Relaxed structures from a DFT study of Fe on Ga's site at the threading screw (c-type) dislocation in GaN (P63mc)

They can include metastable forms and reference structures, such as a clean host or a free molecule. Learned potentials proposed many of the starting structures, and made any amorphous part.

The defect in the dipole's cell (FeGa335N336, net moment 5 μB), relaxed in r2SCAN:
672
Lattice="17.5781 -19.2567 2.5678 20.6375 19.2567 -2.5087 0 0 10.3674" pbc="T T T"
N 15.38 13.303 -1.396
N 16.966 10.537 -1.341
N 23.314 10.563 -1.304
N 24.897 13.328 -1.293
N 20.139 10.553 -1.245
N 18.547 13.314 -1.192
N 21.722 13.324 -1.163
N 20.116 16.085 -0.951
N 23.293 16.093 -0.992
Ga 13.75 8.701 -0.919
Ga 26.522 8.728 -0.886
Ga 15.346 11.456 -0.803
Ga 15.344 5.951 -0.66
Ga 24.921 5.987 -0.675
Ga 16.941 8.705 -0.685
Ga 23.329 8.728 -0.667
Ga 24.926 11.476 -0.733
Ga 20.135 8.718 -0.599
Ga 18.536 11.461 -0.621
Ga 21.731 11.471 -0.599
Ga 16.935 14.21 -0.578
Ga 18.54 5.965 -0.509
Ga 21.732 5.979 -0.511
Ga 20.128 14.214 -0.463
Ga 23.322 14.222 -0.511
N 4.25 3.241 -0.252
Ga 16.952 3.214 -0.327
Ga 20.142 3.226 -0.277
Ga 23.323 3.244 -0.342
Ga 18.517 16.957 -0.245
Ga 21.704 16.965 -0.227
Ga 12.198 0.462 0.019
Ga 15.384 0.467 -0.009
Ga 18.567 0.471 0.005
Ga 21.739 0.484 0.015
Ga 24.884 0.516 -0.009
N 32.812 3.214 0.016
N 7.496 3.231 0.057
N 9.264 0.388 0.233
Ga 2.633 2.288 0.23
Ga 23.384 -2.263 0.383
Ga 5.829 2.287 0.351
Ga 34.46 2.26 0.386
N 28.255 -3.164 0.483
Ga 13.825 -2.284 0.481
N 9.053 5.952 0.5
N 31.23 5.96 0.484
Ga 26.566 -2.238 0.617
Ga 31.254 2.245 0.657
N 29.577 3.209 0.661
N 10.62 8.707 0.694
N 29.657 8.727 0.739
Ga 24.981 -5.015 0.783
N 8.948 -3.147 0.775
N 10.739 3.215 0.806
N 7.431 -5.927 0.919
Ga 12.244 -5.025 0.907
Ga 10.634 -2.245 0.937
Ga 9.051 2.386 0.871
Ga 7.394 5.033 0.871
Ga 32.872 5.014 0.861
N 28.066 5.963 0.937
N 12.222 5.946 0.97
N 13.793 8.699 1.037
Ga 10.651 -7.773 1.142
Ga 26.57 -7.779 1.079
N 31.379 -3.163 1.138
Ga 8.986 7.781 1.148
N 26.487 8.73 1.07
Ga 28.153 -4.995 1.184
N 15.392 11.443 1.15
N 24.901 11.495 1.223
N 5.814 -3.165 1.314
N 26.496 3.173 1.345
Ga 29.712 5.019 1.325
N 15.372 5.922 1.298
N 24.903 5.955 1.28
N 16.964 8.689 1.269
N 23.314 8.721 1.287
N 18.554 11.464 1.332
Ga 29.74 -7.786 1.443
Ga 9.064 -4.986 1.362
N 13.8 3.138 1.437
Ga 10.583 5.025 1.389
N 18.551 5.934 1.446
N 21.73 5.948 1.443
N 20.139 8.707 1.355
N 21.727 11.48 1.355
N 16.979 14.223 1.376
N 23.311 14.252 1.444
Ga 7.479 -7.772 1.498
N 34.521 -3.17 1.511
Ga 29.736 -2.203 1.531
Ga 12.164 7.789 1.535
Ga 28.115 7.801 1.549
N 20.14 14.237 1.491
N 16.971 3.166 1.63
N 23.332 3.184 1.615
Ga 13.757 10.538 1.644
Ga 31.328 -5.031 1.678
N 7.163 -0.372 1.662
N 28.248 0.361 1.718
N 20.153 3.18 1.679
Ga 26.524 10.564 1.716
N 18.55 16.994 1.708
N 21.715 17.002 1.727
Ga 5.877 -5.032 1.783
N 4.165 -0.39 1.804
Ga 26.529 5.055 1.819
Ga 15.346 7.784 1.837
Ga 24.931 7.81 1.849
Ga 15.37 13.258 1.836
Ga 7.397 -2.253 1.888
N 1.024 -0.409 1.851
N 32.875 -0.375 1.853
N 36.067 -0.411 1.916
N 15.413 0.395 1.947
Ga 28.132 2.3 1.851
Ga 13.751 5.028 1.867
Ga 16.951 10.528 1.889
Ga 23.334 10.56 1.926
Ga 24.93 13.318 1.935
N 12.251 0.29 1.975
N 18.588 0.419 1.961
N 21.774 0.426 1.972
N 24.976 0.415 1.954
Ga 18.544 7.792 1.996
Ga 21.738 7.805 2
Ga 20.141 10.547 1.986
Ga 18.544 13.287 2.037
Ga 32.904 -2.293 2.138
N 29.533 -0.285 2.053
Ga 12.23 2.219 2.053
Ga 16.949 5.043 2.096
Ga 23.337 5.06 2.085
Ga 21.735 13.302 2.066
N 18.611 -16.023 2.25
Ga 4.249 -2.279 2.186
N 2.62 2.352 2.187
Ga 20.144 5.052 2.162
Ga 23.323 16.057 2.234
N 15.397 -16.03 2.307
N 17.016 -2.337 2.278
N 20.208 -2.326 2.261
N 23.413 -2.321 2.342
Ga 8.806 0.344 2.307
Ga 15.38 2.288 2.316
Ga 24.939 2.315 2.283
N 34.442 2.342 2.346
N 5.806 2.381 2.301
Ga 20.129 16.042 2.277
N 13.837 -2.362 2.433
Ga 18.563 2.3 2.396
Ga 21.75 2.31 2.396
N 17.001 -13.291 2.504
N 20.212 -13.284 2.51
N 18.613 -5.072 2.484
N 21.812 -5.062 2.533
N 18.608 -10.549 2.606
N 17.01 -7.815 2.63
N 20.213 -7.807 2.616
N 15.419 -5.082 2.584
N 26.647 -2.339 2.595
Ga 2.601 0.462 2.587
Ga 5.718 0.474 2.583
N 13.789 -13.295 2.659
N 23.426 -13.288 2.69
N 15.402 -10.555 2.686
N 21.816 -10.545 2.683
N 25.011 -5.048 2.739
Ga 17.005 -0.453 2.699
Ga 20.182 -0.445 2.702
Ga 23.37 -0.431 2.73
Ga 26.575 -0.427 2.75
Ga 34.481 0.44 2.681
Ga 31.363 0.532 2.678
Ga 37.655 0.452 2.664
N 31.229 2.414 2.651
Ga 17.016 -16.975 2.801
N 13.812 -7.819 2.796
N 23.415 -7.799 2.754
Ga 13.845 -0.46 2.751
N 8.965 2.271 2.826
N 7.423 5.062 2.825
N 32.847 5.068 2.818
N 12.199 -10.542 2.913
N 25.017 -10.548 2.915
N 12.232 -5.093 2.86
N 10.68 -2.422 2.897
N 26.603 -7.795 3.035
Ga 18.616 -3.202 2.977
Ga 21.803 -3.189 3.014
Ga 4.203 3.213 2.974
Ga 15.417 -14.23 3.128
Ga 18.608 -14.222 3.059
Ga 21.794 -14.219 3.145
N 10.61 -7.774 3.099
N 28.202 -5.061 3.143
Ga 15.444 -3.211 3.066
Ga 10.717 -0.536 3.106
N 9.033 7.77 3.106
Ga 17.016 -11.473 3.238
Ga 20.203 -11.466 3.239
Ga 17.027 -5.963 3.203
Ga 20.209 -5.952 3.181
Ga 25.002 -3.165 3.188
Ga 32.87 3.187 3.239
Ga 15.43 -8.723 3.342
Ga 18.614 -8.714 3.256
Ga 21.798 -8.706 3.322
Ga 23.392 -5.941 3.31
N 9.011 -4.993 3.323
Ga 7.378 3.181 3.269
N 29.635 5.025 3.287
Ga 13.827 -11.475 3.391
Ga 23.386 -11.466 3.401
N 29.786 -7.796 3.4
Ga 13.853 -5.977 3.383
Ga 12.302 -3.242 3.363
N 10.628 4.973 3.351
Ga 24.976 -8.709 3.537
N 7.434 -7.757 3.456
N 29.931 -2.487 3.473
N 12.205 7.755 3.493
N 28.07 7.792 3.506
Ga 12.239 -8.709 3.571
Ga 26.559 -5.949 3.605
N 31.418 -5.086 3.628
N 13.791 10.532 3.6
Ga 10.651 -11.471 3.685
Ga 10.656 -5.936 3.726
N 5.846 -4.981 3.742
Ga 28.194 -3.233 3.708
Ga 8.98 5.928 3.725
Ga 31.291 5.94 3.709
N 26.489 10.562 3.672
N 7.43 -2.172 3.847
N 27.966 2.259 3.807
N 13.796 4.987 3.825
N 26.462 5.043 3.773
N 15.377 7.766 3.793
N 24.896 7.803 3.803
N 16.966 10.537 3.843
N 15.379 13.305 3.789
Ga 9.064 -8.698 3.903
Ga 28.151 -8.711 3.867
Ga 29.648 3.203 3.9
N 18.553 7.781 3.949
Ga 10.574 8.703 3.921
N 20.14 10.553 3.939
N 23.314 10.563 3.88
N 24.897 13.327 3.891
Ga 29.751 -5.966 4.03
Ga 9.08 -3.167 3.979
N 12.242 2.178 3.998
Ga 10.566 3.139 3.999
N 23.305 5.04 4.038
N 21.725 7.796 3.954
Ga 29.704 8.716 3.966
N 18.547 13.313 3.992
N 21.723 13.324 4.021
Ga 7.479 -5.932 4.146
N 32.993 -2.275 4.086
N 4.256 -2.233 4.142
Ga 29.724 -0.71 4.122
N 16.967 5.013 4.051
N 20.139 5.028 4.115
N 24.873 2.284 4.234
Ga 12.154 5.934 4.197
Ga 28.109 5.968 4.165
N 20.117 16.085 4.233
N 23.293 16.093 4.191
N 15.383 2.247 4.27
N 21.727 2.276 4.35
Ga 13.75 8.702 4.265
Ga 26.523 8.726 4.298
Ga 31.394 -3.303 4.391
N 18.558 2.266 4.351
Ga 15.346 11.457 4.381
Ga 5.897 -3.177 4.539
N 2.646 0.502 4.54
N 5.85 0.536 4.515
Ga 15.344 5.951 4.524
Ga 24.921 5.988 4.509
Ga 16.941 8.705 4.499
Ga 23.329 8.728 4.517
Ga 24.927 11.475 4.451
N 31.314 0.373 4.628
N 34.5 0.481 4.632
N 37.675 0.492 4.618
Ga 26.504 3.256 4.57
Ga 20.135 8.718 4.585
Ga 18.536 11.461 4.563
Ga 21.732 11.471 4.585
Ga 16.935 14.209 4.607
Ga 34.527 -3.233 4.739
N 13.777 -0.509 4.708
N 16.977 -0.491 4.654
N 20.157 -0.482 4.656
N 23.312 -0.477 4.682
N 26.398 -0.477 4.708
Ga 13.743 3.201 4.659
Ga 18.54 5.965 4.674
Ga 21.732 5.979 4.672
Ga 20.128 14.214 4.721
Ga 23.322 14.222 4.673
N 17.005 -16.917 4.758
Ga 23.323 3.245 4.841
N 18.6 -3.227 4.933
Ga 7.507 -0.403 4.901
Ga 28.004 0.513 4.916
N 4.249 3.241 4.932
Ga 16.952 3.214 4.857
Ga 20.142 3.226 4.907
Ga 18.517 16.959 4.937
N 18.605 -14.175 5.014
N 15.393 -3.234 5.022
N 21.806 -3.221 4.971
Ga 4.259 -0.449 5.038
Ga 21.705 16.965 4.956
N 15.404 -14.183 5.083
N 21.803 -14.165 5.099
N 20.214 -5.963 5.136
N 25.018 -3.214 5.149
Ga 1.058 -0.461 5.08
Ga 32.911 -0.522 5.074
Ga 36.088 -0.475 5.144
N 10.465 -0.406 5.086
N 17.006 -11.444 5.192
N 20.21 -11.438 5.192
N 18.611 -8.704 5.21
N 17.006 -5.969 5.158
Ga 12.197 0.462 5.203
Ga 15.384 0.467 5.175
Ga 18.566 0.471 5.188
Ga 21.735 0.484 5.198
Ga 24.876 0.517 5.175
N 7.496 3.231 5.241
N 32.791 3.184 5.206
N 13.804 -11.449 5.346
N 15.405 -8.709 5.297
N 21.817 -8.703 5.276
N 13.797 -5.966 5.34
N 23.422 -5.961 5.267
N 12.168 -3.208 5.327
N 23.413 -11.447 5.355
N 9.264 0.388 5.417
Ga 2.633 2.288 5.414
Ga 15.415 -16.063 5.533
Ga 18.601 -16.051 5.478
N 12.199 -8.706 5.528
N 25.019 -8.714 5.494
Ga 17.007 -2.285 5.506
Ga 20.194 -2.279 5.489
Ga 5.829 2.287 5.535
N 10.608 -11.469 5.643
N 26.623 -5.952 5.565
Ga 23.382 -2.262 5.567
Ga 34.456 2.254 5.57
Ga 17.011 -13.305 5.733
Ga 20.195 -13.296 5.739
N 10.591 -5.938 5.686
Ga 18.611 -5.036 5.714
N 28.25 -3.164 5.668
Ga 13.825 -2.284 5.665
N 9.053 5.953 5.684
N 31.229 5.955 5.666
Ga 18.608 -10.546 5.836
N 28.2 -8.723 5.825
Ga 20.205 -7.787 5.846
Ga 15.426 -5.04 5.814
Ga 21.799 -5.028 5.762
Ga 26.562 -2.235 5.8
Ga 31.258 2.149 5.844
Ga 13.831 -13.308 5.886
Ga 23.378 -13.3 5.916
Ga 15.423 -10.551 5.915
Ga 21.794 -10.542 5.912
N 9.021 -8.703 5.859
Ga 17.018 -7.793 5.86
N 29.609 3.174 5.856
N 10.62 8.708 5.877
N 29.658 8.725 5.923
Ga 13.833 -7.794 6.026
Ga 23.392 -7.784 5.983
N 29.793 -5.948 5.988
Ga 24.981 -5.015 5.967
N 8.948 -3.148 5.959
N 10.739 3.216 5.99
Ga 32.864 4.997 6.041
Ga 24.98 -10.55 6.142
Ga 12.238 -10.549 6.14
N 7.431 -5.928 6.103
Ga 12.244 -5.025 6.091
Ga 10.634 -2.245 6.121
Ga 9.051 2.386 6.054
Ga 7.395 5.033 6.055
N 28.072 5.952 6.119
N 12.222 5.947 6.154
N 13.793 8.701 6.221
Ga 10.651 -7.773 6.326
Ga 26.569 -7.779 6.263
N 31.377 -3.155 6.325
Ga 8.987 7.782 6.332
N 26.489 8.726 6.253
N 15.39 11.447 6.334
Ga 28.152 -4.994 6.37
N 24.902 11.494 6.407
Ga 9.064 -4.986 6.546
N 5.814 -3.165 6.498
N 26.493 3.177 6.526
Ga 29.72 5.001 6.506
N 15.371 5.923 6.481
N 24.904 5.956 6.464
N 16.964 8.69 6.453
N 20.138 8.708 6.539
N 23.315 8.721 6.471
N 18.553 11.467 6.516
N 21.726 11.481 6.539
Ga 29.74 -7.785 6.627
N 13.8 3.138 6.621
Ga 10.583 5.026 6.573
N 18.551 5.935 6.629
N 21.729 5.949 6.627
N 16.975 14.23 6.561
N 23.31 14.252 6.627
Ga 7.479 -7.773 6.682
N 34.523 -3.174 6.696
Ga 29.736 -2.19 6.716
Ga 12.164 7.789 6.718
Ga 28.118 7.794 6.731
N 20.138 14.238 6.674
N 7.163 -0.372 6.846
N 16.971 3.167 6.814
N 23.33 3.185 6.798
Ga 13.756 10.54 6.827
Ga 31.327 -5.027 6.862
N 28.211 0.36 6.901
N 20.152 3.18 6.863
Ga 26.525 10.562 6.9
N 18.548 16.997 6.891
N 21.714 17.002 6.911
Ga 5.877 -5.032 6.967
N 1.026 -0.408 7.035
N 4.165 -0.39 6.988
N 32.901 -0.381 7.033
Ga 28.122 2.298 7.031
Ga 26.53 5.056 7.003
Ga 15.346 7.785 7.021
Ga 24.931 7.81 7.033
Ga 15.368 13.263 7.019
Ga 7.397 -2.253 7.071
N 36.073 -0.408 7.101
N 15.413 0.395 7.131
N 18.587 0.419 7.144
N 24.968 0.417 7.139
Ga 13.751 5.029 7.05
Ga 16.95 10.53 7.073
Ga 23.334 10.56 7.109
Ga 24.93 13.317 7.119
N 29.509 -0.233 7.217
N 12.251 0.29 7.159
N 21.771 0.426 7.156
Ga 12.23 2.22 7.237
Ga 18.544 7.793 7.179
Ga 21.738 7.806 7.184
Ga 20.14 10.549 7.169
Ga 18.542 13.29 7.221
Ga 21.734 13.303 7.25
Ga 32.91 -2.284 7.326
Ga 16.949 5.043 7.28
Ga 20.144 5.053 7.346
Ga 23.337 5.061 7.268
N 18.61 -16.023 7.434
Ga 4.25 -2.28 7.37
N 20.208 -2.326 7.445
N 2.62 2.352 7.37
Ga 23.322 16.057 7.418
N 15.394 -16.033 7.491
N 17.016 -2.337 7.461
N 23.411 -2.321 7.526
Ga 8.806 0.344 7.491
Ga 15.38 2.288 7.5
Ga 24.937 2.317 7.468
N 34.44 2.346 7.531
N 5.806 2.381 7.485
Ga 20.127 16.044 7.46
N 13.837 -2.362 7.616
Ga 18.562 2.301 7.58
Ga 21.749 2.31 7.58
N 16.999 -13.292 7.687
N 20.212 -13.284 7.693
N 18.613 -5.072 7.668
N 21.812 -5.062 7.717
N 13.783 -13.304 7.843
N 18.607 -10.55 7.79
N 17.009 -7.816 7.814
N 20.213 -7.807 7.8
N 15.418 -5.082 7.767
N 26.643 -2.337 7.778
Ga 2.603 0.462 7.771
Ga 5.718 0.474 7.766
Ga 37.657 0.453 7.848
Fe 31.347 0.563 7.827
N 23.426 -13.287 7.873
N 15.4 -10.559 7.87
N 21.816 -10.545 7.867
N 23.415 -7.799 7.938
N 25.011 -5.048 7.922
Ga 13.845 -0.46 7.935
Ga 17.004 -0.453 7.883
Ga 20.18 -0.445 7.886
Ga 23.366 -0.431 7.914
Ga 26.562 -0.428 7.935
Ga 34.476 0.439 7.863
N 31.21 2.429 7.9
Ga 17.015 -16.976 7.984
N 13.811 -7.82 7.979
N 12.232 -5.093 8.044
N 8.965 2.271 8.01
N 7.424 5.062 8.008
N 32.848 5.078 7.996
N 12.198 -10.545 8.097
N 25.018 -10.547 8.099
N 10.68 -2.423 8.081
Ga 18.607 -14.222 8.243
N 26.604 -7.792 8.219
Ga 15.443 -3.212 8.25
Ga 18.615 -3.202 8.161
Ga 21.802 -3.189 8.198
Ga 4.203 3.213 8.158
Ga 15.415 -14.233 8.312
Ga 21.794 -14.219 8.329
N 10.61 -7.775 8.283
N 28.205 -5.05 8.329
Ga 10.717 -0.536 8.289
N 9.033 7.77 8.29
Ga 17.015 -11.475 8.421
Ga 20.202 -11.466 8.423
Ga 18.614 -8.714 8.44
Ga 17.027 -5.963 8.387
Ga 20.209 -5.952 8.365
Ga 25 -3.166 8.372
Ga 32.877 3.201 8.424
Ga 15.429 -8.725 8.526
Ga 21.798 -8.706 8.506
Ga 23.392 -5.941 8.494
N 9.011 -4.994 8.507
Ga 12.302 -3.242 8.547
Ga 7.378 3.181 8.453
N 10.628 4.973 8.535
N 29.629 5.037 8.466
Ga 13.825 -11.48 8.574
Ga 23.386 -11.465 8.584
N 7.435 -7.758 8.64
N 29.786 -7.793 8.584
Ga 13.853 -5.978 8.567
Ga 24.977 -8.707 8.72
N 29.929 -2.452 8.657
N 12.205 7.755 8.677
N 28.068 7.795 8.688
Ga 12.239 -8.711 8.755
Ga 26.561 -5.944 8.788
N 31.414 -5.076 8.811
N 13.791 10.531 8.783
Ga 10.651 -11.477 8.87
Ga 10.656 -5.937 8.91
N 5.846 -4.982 8.925
Ga 28.197 -3.218 8.891
Ga 8.98 5.928 8.908
Ga 31.289 5.942 8.892
N 26.489 10.563 8.855
N 7.43 -2.172 9.03
N 27.958 2.255 8.984
N 13.796 4.987 9.008
N 26.462 5.042 8.959
N 15.377 7.766 8.977
N 24.896 7.803 8.987
Ga 9.064 -8.7 9.086
Ga 28.152 -8.71 9.051
Ga 29.624 3.219 9.085
N 18.553 7.781 9.132
N 21.725 7.796 9.137
Ga 10.574 8.702 9.104
Ga 29.703 8.717 9.149
Ga 29.75 -5.962 9.214
Ga 9.08 -3.167 9.163
N 12.242 2.178 9.181
Ga 10.566 3.139 9.182
N 16.967 5.013 9.234
N 23.305 5.04 9.221
Ga 7.479 -5.933 9.33
N 32.984 -2.255 9.278
N 4.256 -2.233 9.326
Ga 29.764 -0.654 9.282
N 20.139 5.028 9.299
Ga 28.106 5.974 9.349
N 24.873 2.283 9.419
Ga 12.154 5.934 9.381
N 15.383 2.247 9.454
N 18.558 2.265 9.534
N 21.727 2.276 9.533
Ga 31.388 -3.292 9.57
Ga 5.896 -3.177 9.723
N 2.645 0.502 9.724
N 5.849 0.536 9.699
N 16.978 -0.491 9.838
N 20.159 -0.482 9.84
N 31.307 0.469 9.832
N 34.495 0.487 9.82
N 37.673 0.492 9.803
Ga 13.743 3.201 9.843
Ga 26.503 3.255 9.755
N 17.006 -16.916 9.942
Ga 34.521 -3.223 9.922
N 13.777 -0.509 9.892
N 23.318 -0.477 9.867
N 26.414 -0.475 9.895
N 18.601 -3.227 10.116
Ga 7.506 -0.404 10.084
Ga 28.018 0.517 10.106
N 18.605 -14.174 10.197
N 15.394 -3.233 10.206
N 21.807 -3.221 10.155
Ga 32.887 -0.487 10.244
Ga 4.258 -0.449 10.221
N 15.405 -14.182 10.267
N 21.803 -14.165 10.283
N 17.007 -5.968 10.341
N 20.214 -5.963 10.32
N 25.02 -3.213 10.333
Ga 1.056 -0.461 10.264
Ga 36.084 -0.473 10.325
N 10.465 -0.406 10.27
N 17.007 -11.444 10.375
N 20.21 -11.437 10.376
N 18.611 -8.704 10.393
N 13.804 -11.446 10.529
N 23.413 -11.446 10.539
N 15.405 -8.708 10.48
N 21.817 -8.702 10.46
N 13.797 -5.965 10.524
N 23.422 -5.96 10.451
N 12.168 -3.208 10.511
Ga 15.415 -16.062 10.716
Ga 18.602 -16.05 10.661
N 12.199 -8.705 10.712
N 25.019 -8.713 10.677
N 26.624 -5.952 10.748
Ga 17.008 -2.284 10.69
Ga 20.195 -2.278 10.673
N 10.608 -11.467 10.827
Ga 17.012 -13.304 10.916
Ga 20.195 -13.295 10.922
N 10.591 -5.937 10.87
Ga 18.611 -5.035 10.898
Ga 21.799 -5.028 10.946
Ga 18.608 -10.545 11.02
N 9.021 -8.702 11.043
N 28.2 -8.724 11.008
Ga 17.019 -7.793 11.044
Ga 20.205 -7.787 11.03
Ga 15.426 -5.04 10.997
Ga 13.832 -13.304 11.068
Ga 23.378 -13.3 11.099
Ga 15.424 -10.55 11.099
Ga 21.794 -10.541 11.096
Ga 13.833 -7.794 11.209
Ga 23.392 -7.784 11.167
N 29.793 -5.95 11.171
Ga 24.98 -10.551 11.326
Ga 12.238 -10.548 11.324
